Relaxed surfaces of LaRuOsSi2 (Cmme)

Miller indices refer to the conventional cell with roughly a = 10.0 Å, b = 6.0 Å, c = 6.0 Å. A slab's termination, or an adsorbate's site, needn't be the most stable one. Unless it was free, the lattice is the bulk crystal's, which may come from another functional.

A (100) slab (6 La, 6 Os, 6 Ru and 12 Si atoms), relaxed in r2SCAN:
30
Lattice="5.9849 0 0 0 5.9852 0 0 0 30.6501" pbc="T T F"
La 1.496 1.489 8.189
Si 4.489 1.498 9.263
Si 1.496 4.484 9.265
Ru 3.008 5.968 10.339
Ru 5.969 5.968 10.339
Os 3.021 3.018 10.357
Os 5.957 3.018 10.357
Si 1.496 1.499 11.439
Si 4.489 4.508 11.49
La 4.489 1.491 12.811
La 1.496 4.494 12.809
Si 1.496 1.493 14.216
Si 4.489 4.493 14.237
Ru 0.001 0 15.325
Ru 2.991 0 15.325
Os 0.001 2.993 15.325
Os 2.991 2.993 15.325
Si 4.489 1.492 16.413
Si 1.496 4.492 16.434
La 1.496 1.491 17.841
La 4.489 4.494 17.84
Si 4.489 1.477 19.16
Si 1.496 4.486 19.211
Ru 3.008 0.017 20.311
Ru 5.969 0.017 20.311
Os 3.021 2.968 20.293
Os 5.957 2.968 20.293
Si 1.496 1.501 21.385
Si 4.489 4.487 21.387
La 1.496 4.496 22.461

A (100) slab (6 La, 6 Os, 6 Ru and 12 Si atoms), relaxed in r2SCAN with the first 10 atoms held:
30
Lattice="5.9849 0 0 0 5.9852 0 0 0 29.2466" pbc="T T F"
Si 4.489 1.493 12.823
Si 1.496 4.492 12.823
Ru 0 0 13.922
Ru 2.992 0 13.922
Os 0 2.993 13.922
Os 2.992 2.993 13.922
Si 1.496 1.493 15.02
Si 4.489 4.492 15.02
La 4.489 1.491 16.423
La 1.496 4.495 16.423
Si 1.496 1.496 7.956
Si 4.489 4.489 7.956
Ru 0 0 8.923
Ru 2.992 0 8.923
Os 0 2.993 8.947
Os 2.992 2.993 8.947
Si 4.489 1.484 9.999
Si 1.496 4.501 9.999
La 1.496 1.491 11.387
La 4.489 4.494 11.387
Si 1.496 1.498 17.815
Si 4.489 4.487 17.815
Ru 0 0 18.948
Ru 2.992 0 18.948
Os 0 2.993 18.955
Os 2.992 2.993 18.955
Si 4.489 1.493 20.101
Si 1.496 4.492 20.101
La 1.496 1.494 21.162
La 4.489 4.491 21.162
